Relaxed structures: P63/mmc Zr(10-11) on I41/amd ZrSiO4(100)

4 cells of Zr(10-11) on 2 of ZrSiO4(100), with [1-210] along [010]; the film is strained by +2.3% and +2.1% in the plane and −2.0% along its normal. The learned potential PET-MAD placed the film on the substrate, for up to three pairs of terminations. DFT then relaxed up to 6 Å on each side of the interface, with the rest of the substrate held and the rest of the film rigid, and the same atoms of each slab alone.

The strained slab of P63/mmc Zr(10-11) alone (Zr40), relaxed in r2SCAN+rVV10:
40
Lattice="0 6.6055 0 -11.9793 0 0 0 0 23.04" pbc="T T F"
Zr -5.234 0.829 6.607
Zr -11.223 2.481 6.607
Zr -5.234 4.132 6.607
Zr -11.223 5.784 6.607
Zr -1.939 0.831 7.037
Zr -7.929 2.482 7.037
Zr -1.939 4.134 7.037
Zr -7.929 5.785 7.037
Zr -9.925 0.829 8.856
Zr -3.936 2.481 8.856
Zr -9.925 4.132 8.856
Zr -3.936 5.783 8.856
Zr -6.655 0.833 9.343
Zr -0.665 2.484 9.343
Zr -6.655 4.135 9.343
Zr -0.665 5.787 9.343
Zr -2.501 0.831 11.298
Zr -8.49 2.482 11.298
Zr -2.501 4.133 11.298
Zr -8.49 5.785 11.298
Zr -11.236 0.833 11.738
Zr -5.246 2.485 11.738
Zr -11.236 4.136 11.738
Zr -5.246 5.787 11.738
Zr -7.128 0.827 13.681
Zr -1.139 2.478 13.681
Zr -7.128 4.13 13.681
Zr -1.139 5.781 13.681
Zr -3.842 0.831 14.195
Zr -9.832 2.482 14.195
Zr -3.842 4.134 14.195
Zr -9.832 5.785 14.195
Zr -11.904 0.822 15.971
Zr -5.915 2.474 15.971
Zr -11.904 4.125 15.971
Zr -5.915 5.777 15.971
Zr -8.56 0.823 16.422
Zr -2.57 2.475 16.422
Zr -8.56 4.126 16.422
Zr -2.57 5.777 16.422
